Relaxed structures: F-43m AlAs(110) on Cc Cu2SiSe3(010)

6 cells of AlAs(110) on 3 of Cu2SiSe3(010), with [1-12] along [001]; the film is strained by −2.9% and −4.7% in the plane and +2.4% along its normal. The learned potential PET-MAD placed the film on the substrate, for up to three pairs of terminations. DFT then relaxed up to 6 Å on each side of the interface, with the rest of the substrate held and the rest of the film rigid, and the same atoms of each slab alone.

The interface (54 Al, 54 As, 48 Cu, 72 Se and 24 Si atoms), relaxed in r2SCAN+rVV10:
252
Lattice="2.1079 6.3166 0 -17.8514 6.3166 0 0 0 53.76" pbc="T T F"
Se -8.831 5.409 6.632
Se -2.178 5.409 6.632
Se -13.376 11.726 6.632
Se -6.585 2.44 6.79
Se 0.068 2.44 6.79
Se -11.13 8.757 6.79
Si -8.462 3.396 7.486
Si -1.809 3.396 7.486
Si -13.007 9.713 7.486
Cu -17.288 6.58 7.636
Cu -10.635 6.58 7.636
Cu -3.982 6.58 7.636
Cu -14.595 6.154 8.731
Cu -7.941 6.154 8.731
Cu -1.288 6.154 8.731
Se -3.254 2.298 8.784
Se -14.452 8.614 8.784
Se -7.799 8.614 8.784
Cu -5.548 3.074 8.877
Cu -16.747 9.391 8.877
Cu -10.094 9.391 8.877
Se -12.232 5.5 9.003
Se -5.579 5.5 9.003
Se 1.074 5.5 9.003
Cu -2.29 3.161 10.792
Se -15.573 5.552 10.846
Se -8.919 5.552 10.846
Se -2.266 5.552 10.846
Si -11.096 6.156 10.82
Si -4.443 6.156 10.82
Cu -13.489 9.478 10.792
Cu -6.835 9.478 10.792
Si -15.641 12.473 10.82
Se 0.008 2.242 10.899
Se -11.191 8.559 10.899
Se -4.537 8.559 10.899
Se -12.251 5.404 12.744
Se -5.598 5.404 12.744
Se 1.055 5.404 12.744
Se -3.304 2.386 12.813
Si -5.474 3.006 12.815
Cu -14.524 6.314 12.839
Cu -7.871 6.314 12.839
Cu -1.218 6.314 12.839
Se -14.502 8.702 12.813
Se -7.849 8.702 12.813
Si -16.672 9.323 12.815
Si -10.019 9.323 12.815
Se -6.613 2.358 14.652
Se 0.04 2.358 14.652
Cu -17.797 6.3 14.687
Cu -11.144 6.3 14.687
Cu -4.49 6.3 14.687
Se -11.159 8.675 14.652
Cu -8.871 3.141 14.803
Cu -2.218 3.141 14.803
Se -15.539 5.517 14.838
Se -8.886 5.517 14.838
Se -2.233 5.517 14.838
Cu -13.416 9.458 14.803
Se -3.326 2.246 16.746
Cu -5.599 3.156 16.651
Cu 1.054 3.156 16.651
Se -12.23 5.544 16.677
Se -5.577 5.544 16.677
Se 1.077 5.544 16.677
Si -14.4 6.164 16.676
Si -7.747 6.164 16.676
Si -1.094 6.164 16.676
Se -14.524 8.563 16.746
Se -7.871 8.563 16.746
Cu -10.144 9.473 16.651
Se -8.925 5.404 18.587
Se -2.272 5.404 18.587
Se -13.47 11.721 18.587
Se -6.63 2.386 18.656
Se 0.023 2.386 18.656
Si -2.147 3.006 18.657
Cu -11.198 6.314 18.682
Cu -4.545 6.314 18.682
Cu 2.108 6.314 18.682
Se -11.176 8.702 18.656
Si -13.346 9.323 18.657
Si -6.693 9.323 18.657
Se -3.287 2.358 20.495
Cu -14.47 6.3 20.53
Cu -7.817 6.3 20.53
Cu -1.164 6.3 20.53
Se -14.485 8.675 20.495
Se -7.832 8.675 20.495
Cu -5.544 3.141 20.646
Cu -16.743 9.458 20.646
Cu -10.09 9.458 20.646
Se -12.213 5.517 20.681
Se -5.56 5.517 20.681
Se 1.093 5.517 20.681
Cu -2.272 3.156 22.494
Se -15.556 5.544 22.52
Se -8.903 5.544 22.52
Se -2.25 5.544 22.52
Si -11.073 6.164 22.518
Si -4.42 6.164 22.518
Cu -13.47 9.473 22.494
Cu -6.817 9.473 22.494
Si -15.618 12.481 22.518
Se 0.001 2.246 22.589
Se -11.197 8.563 22.589
Se -4.544 8.563 22.589
Se -12.258 5.429 24.392
Se -3.325 2.38 24.456
Si -5.49 3.007 24.501
Se -5.566 5.42 24.475
Se 1.049 5.36 24.465
Cu -14.543 6.316 24.528
Cu -7.847 6.251 24.526
Se -7.854 8.634 24.477
Se -14.457 8.699 24.517
Si -16.639 9.286 24.488
Si -9.991 9.344 24.474
Cu -1.235 6.289 24.571
Cu -10.966 6.45 26.123
Se -0.048 2.234 26.204
Cu -2.093 3.412 26.202
Se -6.624 2.392 26.356
Se -8.948 5.246 26.38
Se -11.095 8.794 26.353
Cu -4.529 6.334 26.492
Cu -13.379 9.514 26.491
Cu -15.681 12.46 26.489
Se -15.494 5.56 26.569
Cu -6.864 9.182 26.589
Se -2.234 5.695 26.675
Se -12.138 5.933 28.144
Se -3.079 2.517 28.168
Cu 0.932 2.835 28.238
Cu -5.466 3.013 28.316
Si -7.985 5.916 28.271
Se -14.578 8.59 28.349
Cu -10.039 9.692 28.28
Se -5.699 5.367 28.359
Se 0.944 5.348 28.495
Si -14.43 6.233 28.48
Si -1.087 6.502 28.491
Se -7.976 8.237 28.516
Al -3.93 8.216 30.237
As -0.046 1.872 30.291
As -9.004 5.211 30.342
Al -2.358 2.418 30.531
Al -11.405 5.651 30.46
Al 1.113 3.956 30.61
As -5.448 6.338 30.637
As -14.406 9.542 30.619
As -10.655 10 30.552
Al -12.688 11.255 30.553
As -1.852 6.898 30.684
Al -7.7 7.237 30.754
Al 0.262 0.82 32.462
As -6.455 2.849 32.507
As -2.815 3.824 32.502
Al -8.583 3.915 32.502
Al -5.026 4.762 32.507
As -11.703 7.042 32.49
Al -13.906 8.007 32.54
As -15.4 6.142 32.575
As 0.955 5.186 32.66
Al -1.363 5.703 32.687
Al -10.354 9.011 32.669
As -8.035 8.425 32.754
As -0.14 1.919 34.611
Al -2.415 2.689 34.622
As -9.057 5.097 34.592
Al -11.333 5.886 34.605
As -5.377 6.053 34.573
Al -7.585 6.974 34.648
As -1.766 7.109 34.632
Al -3.991 8.005 34.615
As -14.301 9.256 34.601
Al -16.536 10.131 34.629
Al -12.905 11.199 34.62
As -10.688 10.316 34.669
As -6.454 2.943 36.672
Al -8.694 3.796 36.673
As -2.776 3.996 36.672
Al -5.016 4.849 36.673
As 0.902 5.049 36.672
Al -1.338 5.901 36.673
As -15.38 6.102 36.672
Al -17.619 6.954 36.673
As -11.702 7.154 36.672
Al -13.941 8.007 36.673
As -8.024 8.207 36.672
Al -10.264 9.06 36.673
As -0.152 1.891 38.723
Al -2.392 2.743 38.724
As -9.078 5.049 38.723
Al -11.318 5.901 38.724
As -5.4 6.102 38.723
Al -7.64 6.954 38.724
As -1.722 7.155 38.723
Al -3.962 8.007 38.724
As -14.326 9.26 38.723
Al -16.565 10.113 38.724
As -10.648 10.313 38.723
Al -12.888 11.165 38.724
As -6.454 2.943 40.774
Al -8.694 3.796 40.775
As -2.776 3.996 40.774
Al -5.016 4.849 40.775
As 0.902 5.049 40.774
Al -1.338 5.901 40.775
As -15.38 6.102 40.774
Al -17.619 6.954 40.775
As -11.702 7.154 40.774
Al -13.941 8.007 40.775
As -8.024 8.207 40.774
Al -10.264 9.06 40.775
As -0.143 1.86 42.848
Al -2.385 2.723 42.792
As -9.069 5.018 42.848
Al -11.31 5.882 42.792
As -5.391 6.071 42.848
Al -7.632 6.934 42.792
As -1.713 7.124 42.848
Al -3.955 7.987 42.792
As -14.316 9.229 42.848
Al -16.558 10.093 42.792
As -10.639 10.282 42.848
Al -12.88 11.145 42.792
As -6.459 2.944 44.826
As -2.781 3.997 44.826
As 0.897 5.05 44.826
As -15.385 6.103 44.826
As -11.707 7.155 44.826
As -8.029 8.208 44.826
Al -8.703 3.812 44.981
Al -5.025 4.865 44.981
Al -1.347 5.918 44.981
Al -17.628 6.971 44.981
Al -13.95 8.024 44.981
Al -10.273 9.076 44.981
Al -2.269 2.308 46.455
Al -11.195 5.467 46.455
Al -7.517 6.519 46.455
Al -3.84 7.572 46.455
Al -16.443 9.678 46.455
Al -12.765 10.731 46.455
As -0.1 1.688 47.179
As -9.026 4.846 47.179
As -5.348 5.899 47.179
As -1.67 6.952 47.179
As -14.273 9.057 47.179
As -10.595 10.11 47.179

The strained slab of F-43m AlAs(110) alone (54 Al and 54 As atoms), relaxed in r2SCAN+rVV10:
108
Lattice="2.1079 6.3166 0 -17.8514 6.3166 0 0 0 30.24" pbc="T T F"
As -5.335 5.918 6.65
As -1.658 6.971 6.65
As -0.088 1.707 6.65
As -9.013 4.866 6.65
As -14.262 9.077 6.65
As -10.583 10.13 6.651
Al -2.261 2.34 7.365
Al -11.186 5.499 7.365
Al -7.508 6.552 7.365
Al -3.831 7.604 7.365
Al -16.435 9.71 7.365
Al -12.757 10.763 7.365
Al -8.692 3.83 8.858
Al -5.014 4.882 8.858
Al -1.337 5.935 8.858
Al -17.618 6.987 8.858
Al -13.94 8.04 8.858
Al -10.262 9.093 8.858
As -6.449 2.961 9.004
As -2.771 4.014 9.004
As 0.907 5.066 9.004
As -15.374 6.119 9.004
As -11.697 7.172 9.004
As -8.018 8.225 9.004
As -0.134 1.872 10.986
Al -2.376 2.739 11.045
As -9.059 5.031 10.986
Al -11.301 5.898 11.045
As -5.381 6.083 10.986
Al -7.624 6.95 11.045
As -1.704 7.136 10.986
Al -3.946 8.003 11.045
As -14.307 9.242 10.986
Al -16.55 10.108 11.045
As -10.629 10.295 10.986
Al -12.871 11.162 11.045
As -6.445 2.956 13.068
Al -8.685 3.808 13.069
As -2.767 4.009 13.068
Al -5.007 4.861 13.069
As 0.911 5.062 13.068
Al -1.329 5.914 13.069
As -15.371 6.114 13.068
Al -17.61 6.967 13.069
As -11.693 7.167 13.068
Al -13.933 8.02 13.069
As -8.015 8.22 13.068
Al -10.255 9.072 13.069
As -0.143 1.903 15.119
Al -2.383 2.756 15.12
As -9.069 5.061 15.119
Al -11.309 5.914 15.12
As -5.391 6.114 15.119
Al -7.631 6.967 15.12
As -1.713 7.167 15.119
Al -3.953 8.02 15.12
As -14.317 9.273 15.119
Al -16.557 10.125 15.12
As -10.639 10.325 15.119
Al -12.879 11.178 15.12
As -6.445 2.956 17.17
Al -8.685 3.808 17.17
As -2.767 4.009 17.17
Al -5.007 4.861 17.17
As 0.911 5.062 17.17
Al -1.329 5.914 17.17
As -15.371 6.114 17.17
Al -17.61 6.967 17.17
As -11.693 7.167 17.17
Al -13.933 8.02 17.17
As -8.015 8.22 17.17
Al -10.255 9.072 17.17
As -0.134 1.873 19.244
Al -2.376 2.736 19.188
As -9.06 5.031 19.244
Al -11.301 5.894 19.188
As -5.382 6.084 19.244
Al -7.623 6.947 19.188
As -1.704 7.136 19.244
Al -3.946 8 19.188
As -14.308 9.242 19.244
Al -16.549 10.105 19.188
As -10.63 10.295 19.244
Al -12.871 11.158 19.188
As -6.45 2.957 21.222
As -2.772 4.009 21.222
As 0.906 5.062 21.222
As -15.376 6.115 21.222
As -11.698 7.168 21.222
As -8.02 8.22 21.222
Al -8.694 3.825 21.376
Al -5.016 4.878 21.376
Al -1.338 5.93 21.376
Al -17.619 6.983 21.376
Al -13.941 8.036 21.376
Al -10.264 9.089 21.376
Al -2.261 2.321 22.85
Al -11.186 5.479 22.85
Al -7.508 6.532 22.85
Al -3.831 7.585 22.85
Al -16.434 9.69 22.85
Al -12.756 10.743 22.85
As -0.091 1.7 23.575
As -9.017 4.859 23.575
As -5.339 5.911 23.575
As -1.661 6.964 23.575
As -14.264 9.07 23.575
As -10.587 10.123 23.575
